Relaxed structures from a DFT study of an O vacancy near the interface of amorphous HfO2 on amorphous InGaZn4O7

They can include metastable forms and reference structures, such as a clean host or a free molecule. Learned potentials proposed many of the starting structures, and made any amorphous part.

A reaction's end (Ga11HHf40In11O156Zn44, charge +1), relaxed in r2SCAN:
263
Lattice="11 0 0 0 11 0 0 0 26.5684" pbc="T T T"
O 4.373 8.595 0.186
O 10.975 7.119 0.528
O 2.978 6.448 0.628
In 1.455 2.508 0.887
O 9.716 9.493 0.855
O 6.741 8.977 0.967
Zn 7.347 7.125 1.108
Zn 0.154 10.778 1.077
O 6.179 5.566 1.297
Zn 5.893 1.827 1.488
O 1.266 4.48 1.478
Zn 2.855 8.336 1.476
O 1.866 9.949 1.457
O 5.173 0.007 1.562
In 7.991 10.512 1.582
O 10.847 1.564 2.04
Zn 4.426 6.004 1.979
Zn 3.311 0.046 2.173
Zn 10.17 7.914 2.168
O 7.798 1.453 2.272
O 2.623 1.851 2.497
O 5.388 3.285 2.612
Zn 5.541 9.123 2.589
O 8.896 4.134 2.678
Zn 6.924 4.402 2.699
Ga 9.287 2.369 2.783
O 8.427 7.262 2.772
O 4.228 7.785 2.895
Zn 1.454 5.182 3.225
O 3.433 5.417 3.611
O 0.107 6.528 3.638
O 7.056 9.978 3.594
Zn 0.971 1.843 3.738
In 3.72 3.224 3.763
O 10.257 9.192 3.899
O 3.996 10.559 4.011
In 9.041 5.726 4.125
Zn 5.785 0.251 4.392
O 1.7 3.534 4.443
O 9.943 1.884 4.52
Zn 8.224 8.724 4.484
O 7.091 4.893 4.628
Ga 3.601 7.032 4.63
O 2.184 8.36 4.572
Zn 10.141 10.949 4.73
Ga 0.395 7.972 4.763
O 5.021 2.062 5.037
O 1.27 0.304 5.099
Ga 2.737 10.031 5.177
Zn 6.362 3.37 5.469
O 8.278 7.211 5.669
O 5.048 7.386 5.714
Zn 1.045 4.701 5.925
O 10.05 4.974 5.861
Zn 9.557 3.083 6.111
Zn 6.527 6.152 6.099
O 8.891 10.386 6.105
O 2.39 6.104 6.253
O 6.008 10.852 6.387
O 0.09 7.945 6.571
Ga 1.178 1.361 6.651
O 7.765 2.427 6.728
Zn 5.367 8.991 6.741
Zn 4.673 1.308 6.776
Ga 7.691 0.508 6.938
O 0.457 3.008 6.927
O 5.343 4.504 6.871
O 3.296 9.498 6.889
In 9.465 6.586 7.327
O 2.849 1.139 7.403
Zn 10.204 9.573 7.379
Zn 3.71 5.307 7.483
Zn 1.989 7.676 7.546
O 0.086 0.317 7.709
O 7.623 5.535 7.957
O 6.352 8.354 8.345
In 6.582 3.659 8.409
O 5.229 2.026 8.506
Ga 2.663 10.47 8.47
Zn 0.64 3.894 8.723
O 10.692 5.585 8.729
O 7.708 0.28 8.751
O 3.487 6.913 8.839
O 9.405 8.398 8.759
O 1.451 9.103 8.832
O 2.603 4.161 8.879
Zn 3.314 2.372 9.206
Ga 0.233 0.936 9.448
Zn 4.632 8.372 9.438
Zn 5.748 0.552 9.62
In 6.728 6.472 9.591
O 4.195 10.264 9.594
O 2.038 0.786 9.834
O 10.671 2.609 9.815
In 7.713 9.356 9.802
O 5.338 4.909 10.021
In 10.952 8.951 10.319
Zn 8.267 1.361 10.429
O 7.36 3.126 10.398
In 3.281 5.527 10.444
O 10.108 10.887 10.401
Ga 10.279 5.928 10.462
O 6.044 8.006 10.85
O 8.423 6.135 10.862
O 4.062 2.117 11.04
O 0.538 7.116 11.087
O 6.897 10.992 11.094
Zn 5.564 3.37 11.352
In 3.324 0 11.525
O 8.938 8.884 11.512
Zn 8.406 4.278 11.616
O 10.401 4.559 11.715
Zn 10.758 2.638 11.775
O 1.581 9.801 11.929
O 2.264 4.615 12.066
O 3.699 6.897 12.107
Zn 2.053 7.961 12.197
O 9.074 1.602 12.292
Zn 9.421 10.634 12.268
Zn 2.721 2.69 12.382
Zn 8.291 7.388 12.525
Ga 5.159 7.961 12.555
O 4.7 9.749 12.592
Zn 6.372 10.793 12.941
O 1.006 1.825 12.972
Zn 0.543 5.47 13.058
O 5.12 4.03 13.155
O 6.541 7.056 13.412
O 3.685 0.951 13.457
O 8.158 4.109 13.542
Zn 3.458 5.146 13.603
Zn 1.053 10.866 13.673
O 6.519 1.633 13.768
O 9.561 6.647 13.823
O 1.37 7.135 13.81
Ga 8.252 2.276 13.853
O 10.21 9.982 13.918
Zn 6.456 5.104 13.954
Zn 10.706 8.118 14.346
O 7.14 9.631 14.31
O 2.929 3.228 14.38
O 10.928 4.261 14.62
Zn 4.075 10.274 14.595
Hf 4.785 2.257 14.656
O 4.498 8.214 14.738
O 2.181 9.745 14.896
Hf 1.121 2.689 14.979
O 9.303 1.535 15.17
Hf 9.253 5.247 15.278
O 3.096 5.768 15.442
Hf 2.577 7.731 15.431
Hf 8.74 10.322 15.393
Hf 6.509 7.854 15.515
O 0.932 0.845 15.605
O 7.24 5.893 15.583
O 4.753 0.705 16
O 5.087 3.77 16.039
O 8.504 8.314 16.026
O 8.174 3.764 16.212
O 0.62 8.041 16.186
O 7.542 0.475 16.568
O 1.861 3.272 16.808
O 10.169 10.023 16.778
Hf 1.252 10.262 16.835
O 9.777 6.007 17.047
O 5.4 6.584 17.021
O 5.864 9.12 16.995
Hf 3.39 4.621 17.099
Hf 8.749 2.097 17.201
O 2.87 8.768 17.212
Hf 6.612 4.73 17.367
Hf 10.071 7.966 17.495
Hf 5.825 0.079 17.629
O 10.289 3.527 18.007
O 1.905 0.644 18.082
Hf 4.471 7.935 18.181
O 10.138 1.082 18.34
O 7.258 2.837 18.335
O 2.972 6.221 18.309
Hf 0.915 2.281 18.512
O 4.903 4.3 18.493
O 7.711 5.782 18.751
O 8.563 8.613 18.756
O 0.183 9.355 18.86
O 7.449 0.235 19.033
O 4.691 9.897 18.95
Hf 9.606 5.082 19.15
O 5.078 1.515 19.189
O 2.323 3.794 19.226
O 0.186 6.672 19.173
Hf 9.284 10.531 19.45
O 5.642 7.447 19.828
Hf 1.821 5.68 20.028
Hf 4.224 3.283 20.083
Hf 7.244 1.96 20.329
Hf 7.701 7.667 20.287
O 8.69 3.551 20.354
Hf 4.348 0.025 20.51
O 0.655 1.956 20.529
Hf 1.152 8.891 20.504
O 2.734 7.608 20.572
O 2.349 10.466 20.565
O 10.959 4.626 20.74
O 9.033 0.992 20.87
O 8.994 6.36 20.96
O 5.938 3.423 21.107
O 8.772 9.341 21.12
O 3.404 1.737 21.238
O 3.58 5.031 21.19
H 0.007 10.433 21.165
O 6.14 0.508 21.425
Hf 10.029 2.694 21.556
Hf 4.716 7.419 21.65
Hf 1.672 0.843 21.933
O 4.581 9.489 21.899
O 0.011 8.071 22.048
O 6.728 8.191 22.14
O 1.388 5.954 22.288
Hf 10.24 5.856 22.466
O 5.885 5.965 22.543
O 7.838 2.519 22.652
Hf 9.841 9.908 22.812
O 1.718 3.206 22.935
Hf 6.296 10.152 22.892
O 10.847 1.103 22.954
Hf 6.549 4.091 22.974
O 1.718 9.754 22.976
Hf 2.917 4.683 23.114
O 10.287 3.909 23.189
O 3.579 7.238 23.324
O 8.293 5.487 23.495
Hf 1.554 7.721 23.469
O 8.166 10.846 23.469
O 4.615 3.536 23.649
O 8.86 8.295 23.769
O 2.378 1.031 23.87
Hf 7.136 7.132 24.047
O 5.648 0.61 24.257
O 10.965 6.729 24.448
Hf 0.52 2.472 24.522
Hf 7.767 1.494 24.643
O 5.906 8.852 24.563
O 10.816 9.67 24.705
O 2.452 5.698 24.829
Hf 4.038 1.956 24.931
Zn 9.125 4.159 24.897
O 7.182 3.537 24.962
Hf 1.844 10.437 25.03
O 9.543 2.059 25.097
O 5.624 6.091 25.181
O 2.201 8.428 25.263
Hf 3.952 7.167 25.455
O 2.368 2.973 25.622
Hf 9.866 8.114 25.632
O 10.954 4.116 25.725
O 3.646 0.077 25.841
O 8.168 7.077 25.893
O 0.807 0.894 26.069
Hf 5.508 10.181 26.173
O 7.29 0.337 26.271
Zn 5.935 4.426 26.256
O 5.119 2.637 26.426
Hf 1.11 5.633 26.402

A reaction's end (Ga11HHf40In11O156Zn44, charge +1), relaxed in r2SCAN:
263
Lattice="11 0 0 0 11 0 0 0 26.5684" pbc="T T T"
O 4.351 8.619 0.115
O 0.009 7.028 0.416
O 3.044 6.392 0.606
O 9.746 9.434 0.771
O 6.739 8.955 0.949
In 1.474 2.437 0.959
Zn 7.389 7.114 1.077
Zn 0.124 10.758 1.124
O 1.928 9.964 1.158
O 6.213 5.574 1.27
Zn 5.905 1.832 1.531
O 1.246 4.417 1.52
Zn 2.904 8.323 1.475
O 5.212 0.003 1.553
In 8.019 10.465 1.586
Zn 4.461 5.945 1.998
O 10.848 1.507 2.074
Zn 10.198 7.832 2.115
Zn 3.34 0.011 2.154
O 7.811 1.425 2.234
O 2.641 1.787 2.543
O 5.355 3.326 2.57
O 8.906 4.11 2.642
Zn 5.577 9.07 2.633
Zn 6.935 4.388 2.685
O 8.454 7.232 2.717
Ga 9.281 2.346 2.801
O 4.231 7.757 2.849
Zn 1.448 5.155 3.267
O 3.431 5.393 3.594
O 0.111 6.533 3.573
O 7.077 9.952 3.578
Zn 0.969 1.823 3.789
In 3.734 3.205 3.8
O 10.278 9.192 3.828
O 4.011 10.497 3.972
In 9.049 5.709 4.103
Zn 5.795 0.228 4.385
O 9.938 1.87 4.527
O 1.704 3.514 4.451
O 2.186 8.347 4.499
Zn 8.262 8.742 4.52
O 7.104 4.872 4.599
Ga 3.583 6.994 4.634
Ga 0.397 7.968 4.724
Zn 10.159 10.93 4.714
O 5.055 2.029 5.012
O 1.272 0.267 5.103
Ga 2.747 10.001 5.161
Zn 6.398 3.345 5.466
O 8.3 7.188 5.638
O 5.075 7.374 5.645
O 10.079 4.962 5.836
Zn 1.066 4.675 5.945
Zn 9.568 3.074 6.119
Zn 6.538 6.129 6.075
O 8.896 10.329 6.069
O 2.419 6.096 6.209
O 6.015 10.825 6.375
O 0.111 7.929 6.538
Ga 1.182 1.332 6.659
O 7.781 2.394 6.719
Zn 5.384 8.959 6.696
Zn 4.689 1.302 6.768
O 5.357 4.478 6.849
Ga 7.71 0.477 6.904
O 0.459 2.983 6.94
O 3.292 9.44 6.869
In 9.487 6.552 7.306
O 2.861 1.093 7.389
Zn 10.224 9.547 7.353
Zn 3.719 5.27 7.458
Zn 2.005 7.661 7.517
O 0.072 0.299 7.717
O 7.655 5.499 7.921
O 6.366 8.313 8.305
In 6.615 3.617 8.38
Ga 2.677 10.433 8.449
O 5.226 2.005 8.516
O 7.733 0.253 8.729
Zn 0.632 3.864 8.729
O 9.421 8.373 8.744
O 10.69 5.559 8.755
O 3.475 6.878 8.813
O 1.467 9.068 8.842
O 2.598 4.129 8.853
Zn 3.316 2.347 9.193
Zn 4.638 8.334 9.352
Zn 5.794 0.488 9.544
Ga 0.243 0.908 9.457
In 6.728 6.422 9.541
O 4.222 10.23 9.57
O 2.053 0.752 9.824
In 7.722 9.315 9.762
O 10.717 2.583 9.887
O 5.319 4.895 10.026
In 10.932 8.9 10.279
Zn 8.276 1.375 10.385
O 7.359 3.12 10.422
In 3.258 5.48 10.407
O 10.132 10.851 10.421
Ga 10.258 5.883 10.483
O 6.06 7.986 10.805
O 8.399 6.11 10.884
O 4.003 2.138 11.07
O 0.506 7.086 11.141
O 6.928 10.979 11.084
Zn 5.545 3.358 11.318
In 3.367 0.008 11.469
O 8.907 8.849 11.531
Zn 8.38 4.264 11.647
Zn 10.787 2.627 11.835
O 10.378 4.545 11.789
O 1.624 9.804 11.937
O 2.23 4.6 12.111
O 3.687 6.864 12.126
Zn 2.059 7.945 12.146
Zn 9.315 10.628 12.212
O 9.085 1.62 12.287
Ga 5.158 7.957 12.429
Zn 2.715 2.689 12.462
Zn 8.204 7.348 12.508
O 4.658 9.722 12.598
Zn 6.323 10.785 12.889
Zn 0.577 5.517 13.041
O 0.97 1.819 13.195
O 5.126 4.015 13.157
O 3.704 0.978 13.463
Zn 3.518 5.22 13.512
O 6.421 7.07 13.47
Zn 1.012 10.829 13.51
O 8.159 4.142 13.623
O 6.535 1.607 13.773
Ga 8.247 2.296 13.814
O 1.308 7.263 13.82
O 9.483 6.691 13.861
O 10.15 10.078 13.92
Zn 6.424 5.086 14.055
Zn 10.617 8.199 14.223
O 6.996 9.663 14.349
O 2.966 3.262 14.498
Hf 4.822 2.271 14.643
Zn 4.01 10.345 14.612
O 10.986 4.358 14.711
O 4.354 8.382 14.901
O 2.027 10.012 15.034
Hf 1.131 2.786 15.086
O 9.245 1.556 15.172
Hf 9.248 5.287 15.298
O 3.106 5.911 15.326
Hf 8.603 10.428 15.321
Hf 2.477 7.829 15.45
Hf 6.383 7.882 15.533
O 7.238 5.953 15.665
O 4.706 0.762 16.043
O 5.255 3.831 15.968
O 8.403 8.382 15.982
O 0.481 8.228 16.142
O 0.772 1.267 16.327
O 8.229 3.823 16.31
O 7.456 0.549 16.575
O 9.972 10.171 16.778
O 1.968 3.457 16.887
Hf 3.542 4.725 16.906
Hf 1.059 10.294 16.861
O 5.283 6.536 17.04
O 9.796 6.075 17.1
O 5.824 9.098 17.067
Hf 8.731 2.097 17.215
O 2.688 8.718 17.335
Hf 6.651 4.739 17.434
Hf 9.861 8.065 17.354
Hf 5.757 0.065 17.637
O 10.366 3.572 18.026
O 2.928 6.099 18.241
O 2.022 0.476 18.299
Hf 4.358 7.882 18.273
O 10.086 1.152 18.44
Hf 0.938 2.295 18.381
O 7.287 2.868 18.401
O 4.901 4.252 18.458
O 8.489 8.614 18.748
O 7.755 5.791 18.85
O 0.109 9.463 18.758
O 4.575 9.882 18.94
O 7.398 0.263 19.04
H 2.097 0.042 19.193
O 5.019 1.472 19.178
Hf 9.647 5.069 19.203
O 0.382 6.793 19.35
O 2.31 3.618 19.37
Hf 9.203 10.544 19.389
O 5.731 7.459 19.797
Hf 4.237 3.209 20.041
Hf 1.928 5.533 20.008
Hf 1.219 8.566 20.134
O 3.016 7.593 20.284
Hf 7.76 7.628 20.322
Hf 7.27 1.974 20.416
O 8.78 3.521 20.387
O 0.781 1.76 20.47
Hf 4.364 10.961 20.539
O 2.26 10.347 20.58
O 0.068 4.531 20.682
O 9.066 0.925 20.912
O 9.174 6.384 20.978
O 5.938 3.438 21.08
O 8.909 9.334 21.072
O 3.628 5.039 21.153
O 3.476 1.648 21.336
O 6.154 0.461 21.395
Hf 10.215 2.563 21.436
Hf 4.771 7.412 21.606
O 0.309 8.685 21.876
O 4.604 9.453 21.895
Hf 1.813 0.737 22.071
O 1.389 6.147 22.128
O 6.789 8.216 22.115
Hf 10.314 5.665 22.486
O 5.938 5.981 22.491
O 7.689 2.464 22.64
Hf 9.756 9.96 22.847
O 10.904 0.982 22.865
Hf 6.26 10.165 22.938
O 1.718 3.326 22.957
Hf 6.54 4.097 22.979
O 10.255 3.756 23.104
Hf 2.951 4.777 23.092
O 2.143 9.919 23.219
O 3.555 7.224 23.254
Hf 1.565 7.919 23.411
O 8.327 5.478 23.467
O 8.11 10.902 23.451
O 4.598 3.6 23.656
O 8.824 8.403 23.781
O 2.289 1.18 24.034
Hf 7.156 7.136 24.041
O 10.918 6.808 24.171
O 5.622 0.636 24.25
Hf 0.541 2.461 24.538
O 5.93 8.847 24.55
O 10.937 9.599 24.571
Hf 7.727 1.522 24.659
O 2.449 5.685 24.812
Zn 9.122 4.156 24.896
Hf 4.022 2.042 24.979
O 9.549 2.032 25.022
O 7.204 3.57 24.957
O 5.635 6.097 25.125
Hf 1.943 10.438 25.244
O 2.161 8.355 25.285
Hf 3.935 7.155 25.429
O 10.944 4.164 25.62
Hf 9.923 8.094 25.58
O 2.362 3.061 25.734
O 8.221 7.054 25.845
O 3.714 0.178 25.893
O 0.764 0.914 26.098
O 7.334 0.299 26.243
Hf 5.542 10.189 26.197
Zn 5.964 4.454 26.266
O 5.189 2.654 26.42
Hf 1.201 5.528 26.451

A reaction's end (Ga11HHf40In11O156Zn44, charge +1), relaxed in r2SCAN:
263
Lattice="11 0 0 0 11 0 0 0 26.5684" pbc="T T T"
O 4.407 8.598 0.021
O 0.082 7.105 0.537
O 3.052 6.441 0.572
In 1.551 2.505 0.948
O 6.76 8.938 0.949
O 9.736 9.448 0.93
Zn 7.397 7.093 1.053
O 1.953 9.949 1.093
Zn 0.071 10.829 1.138
O 6.177 5.574 1.17
Zn 5.907 1.843 1.491
O 1.347 4.481 1.464
Zn 2.978 8.316 1.451
In 7.989 10.475 1.65
O 5.3 10.979 1.562
Zn 4.451 5.913 1.986
Zn 3.418 0.033 2.127
O 10.87 1.573 2.075
Zn 10.176 7.87 2.224
O 7.796 1.445 2.263
O 2.666 1.778 2.529
O 5.302 3.361 2.478
O 8.879 4.119 2.633
Zn 6.908 4.396 2.639
O 8.431 7.181 2.694
Zn 5.621 9.033 2.655
Ga 9.279 2.362 2.809
O 4.255 7.746 2.832
Zn 1.441 5.173 3.243
O 3.429 5.403 3.59
O 0.1 6.523 3.615
O 7.081 9.938 3.619
Zn 0.975 1.826 3.777
In 3.738 3.218 3.794
O 10.265 9.177 3.911
O 4.008 10.495 3.959
In 9.013 5.709 4.109
Zn 5.787 0.234 4.382
O 1.692 3.527 4.416
O 9.928 1.871 4.535
O 2.187 8.35 4.491
O 7.048 4.885 4.562
Ga 3.574 6.991 4.642
Zn 8.257 8.806 4.662
Zn 10.166 10.941 4.747
Ga 0.408 7.949 4.768
O 5.061 2.043 4.992
O 1.272 0.279 5.101
Ga 2.744 10.007 5.157
Zn 6.404 3.356 5.475
O 5.067 7.391 5.639
O 8.275 7.182 5.655
O 10.05 4.961 5.836
Zn 1.046 4.684 5.92
Zn 9.564 3.072 6.129
Zn 6.51 6.129 6.074
O 8.884 10.331 6.096
O 2.409 6.1 6.203
O 6 10.839 6.373
O 0.108 7.919 6.575
Ga 1.178 1.346 6.66
O 7.769 2.402 6.726
Zn 5.359 8.972 6.705
Zn 4.68 1.325 6.761
Ga 7.69 0.487 6.92
O 0.464 3.002 6.932
O 5.338 4.48 6.851
O 3.278 9.45 6.87
In 9.465 6.55 7.316
O 2.855 1.102 7.386
Zn 10.239 9.554 7.383
Zn 3.694 5.265 7.469
Zn 1.991 7.664 7.544
O 0.043 0.332 7.713
O 7.629 5.499 7.922
O 6.344 8.325 8.305
In 6.591 3.621 8.393
O 5.203 2.009 8.522
Ga 2.664 10.449 8.456
O 7.702 0.261 8.74
Zn 0.631 3.875 8.73
O 10.673 5.557 8.745
O 3.454 6.889 8.822
O 9.396 8.385 8.751
O 1.43 9.102 8.834
O 2.594 4.143 8.868
Zn 3.298 2.354 9.209
Zn 4.619 8.348 9.359
Ga 0.226 0.929 9.461
In 6.705 6.437 9.534
Zn 5.763 0.502 9.571
O 4.195 10.238 9.586
O 2.037 0.767 9.824
In 7.698 9.331 9.773
O 10.715 2.606 9.894
O 5.308 4.903 10.037
In 10.903 8.931 10.29
Zn 8.252 1.355 10.413
O 7.331 3.107 10.419
In 3.252 5.496 10.43
O 10.108 10.883 10.431
Ga 10.248 5.899 10.47
O 6.041 7.997 10.805
O 8.385 6.125 10.863
O 3.975 2.143 11.091
O 0.503 7.104 11.093
O 6.893 10.977 11.1
Zn 5.52 3.356 11.333
In 3.341 0.021 11.499
O 8.907 8.881 11.527
Zn 8.371 4.264 11.606
Zn 10.752 2.633 11.847
O 10.362 4.562 11.774
O 1.592 9.831 11.957
O 2.215 4.623 12.111
O 3.662 6.888 12.136
Zn 2.03 7.966 12.114
O 9.056 1.61 12.293
Zn 9.338 10.632 12.266
Ga 5.127 7.985 12.432
Zn 2.66 2.696 12.464
Zn 8.187 7.379 12.473
O 4.66 9.752 12.612
Zn 6.331 10.787 12.934
Zn 0.567 5.508 13.029
O 0.927 1.837 13.206
O 5.082 4.035 13.16
O 6.419 7.105 13.437
O 3.652 0.977 13.498
O 8.127 4.125 13.562
Zn 3.457 5.207 13.584
Zn 0.991 10.857 13.569
O 6.474 1.627 13.765
Ga 8.197 2.276 13.816
O 9.425 6.714 13.839
O 1.268 7.263 13.767
Zn 6.41 5.13 13.933
O 10.143 10.048 13.978
Zn 10.587 8.168 14.293
O 7.074 9.637 14.358
O 2.916 3.277 14.453
Hf 4.763 2.296 14.657
O 10.955 4.374 14.693
Zn 3.979 10.364 14.659
O 4.356 8.393 14.895
O 9.221 1.512 15.141
Hf 1.103 2.809 15.12
O 1.98 10.036 15.063
Hf 9.195 5.282 15.232
O 3.025 5.941 15.396
Hf 2.423 7.884 15.372
Hf 8.656 10.328 15.438
Hf 6.433 7.89 15.504
O 7.178 5.921 15.585
O 5.123 3.857 16.003
O 4.728 0.789 16.053
O 8.164 3.772 16.195
O 0.459 8.087 16.161
O 8.382 8.348 16.157
O 0.678 1.284 16.297
O 7.511 0.511 16.617
O 1.975 3.484 16.912
O 9.605 6.019 17.049
O 5.273 6.562 16.99
O 5.834 9.142 17.032
O 9.992 10.076 16.957
Hf 1.14 10.355 17.03
Hf 8.808 2.105 17.133
Hf 3.456 4.855 17.051
O 2.712 8.804 17.221
Hf 6.588 4.686 17.297
Hf 10.015 7.959 17.537
Hf 5.792 0.117 17.664
O 10.313 3.52 17.941
Hf 4.361 8.024 18.069
O 2.019 0.588 18.322
O 7.279 2.811 18.289
O 10.122 1.128 18.441
Hf 0.993 2.269 18.428
O 2.932 6.274 18.415
O 4.897 4.321 18.468
O 7.62 5.75 18.822
O 0.297 9.31 18.79
O 4.562 9.938 18.924
O 0.099 6.532 19.048
O 7.371 0.142 19.094
Hf 9.599 5.015 19.065
O 8.616 8.541 19.103
O 5.075 1.539 19.212
O 2.257 3.781 19.425
Hf 9.296 10.595 19.409
O 5.451 7.466 19.737
Hf 4.222 3.341 20.063
Hf 1.701 5.669 20.098
Hf 7.418 7.376 20.162
Hf 7.166 1.981 20.28
O 8.653 3.588 20.347
Hf 4.304 0.01 20.529
O 0.612 1.927 20.549
Hf 1.003 8.972 20.64
O 10.902 4.603 20.738
O 8.898 1.03 20.841
O 2.563 7.569 20.778
O 2.321 10.504 20.814
O 9.055 6.403 20.94
H 9.756 7.117 20.896
O 5.948 3.502 21.08
O 10.215 9.9 21.12
O 3.682 5.108 21.242
O 3.479 1.798 21.27
O 6.06 0.561 21.444
Hf 9.961 2.635 21.519
Hf 4.508 7.27 21.53
O 0.092 7.453 21.735
O 4.677 9.341 21.816
O 7.278 8.497 21.913
Hf 1.757 1.045 22.018
O 6.192 6.197 22.189
O 1.471 5.636 22.395
Hf 10.316 5.681 22.552
O 7.814 2.585 22.653
O 1.14 9.451 22.771
Hf 6.377 10.134 22.797
Hf 6.626 4.191 22.928
O 10.879 1.09 22.998
O 1.865 2.963 23.045
O 10.368 3.752 23.213
Hf 3 4.543 23.168
Hf 10.051 10.098 23.153
O 3.656 7.098 23.315
Hf 1.603 7.555 23.334
O 8.402 5.502 23.44
O 8.21 10.922 23.433
O 4.76 3.528 23.633
O 9.101 8.379 23.804
O 2.453 0.63 23.945
Hf 7.325 7.249 23.933
O 5.691 0.551 24.26
O 0.067 6.689 24.437
O 6.08 8.845 24.45
Hf 0.503 2.387 24.63
Hf 7.711 1.51 24.669
Hf 4.093 1.888 24.902
O 7.294 3.608 24.935
O 2.578 5.56 24.854
O 5.754 6.06 24.907
Zn 9.181 4.116 24.957
O 10.927 9.797 25.016
O 9.531 1.993 25.133
O 2.292 8.364 25.077
Hf 4.046 7.078 25.394
Hf 1.993 10.34 25.494
O 2.437 2.882 25.606
O 0.002 4.095 25.722
Hf 9.972 8.12 25.72
O 8.241 7.111 25.82
O 3.793 0.172 26.019
O 0.837 0.952 26.184
Zn 6.009 4.429 26.176
Hf 5.627 10.165 26.161
O 7.399 0.274 26.253
O 5.287 2.576 26.302
Hf 1.198 5.613 26.403
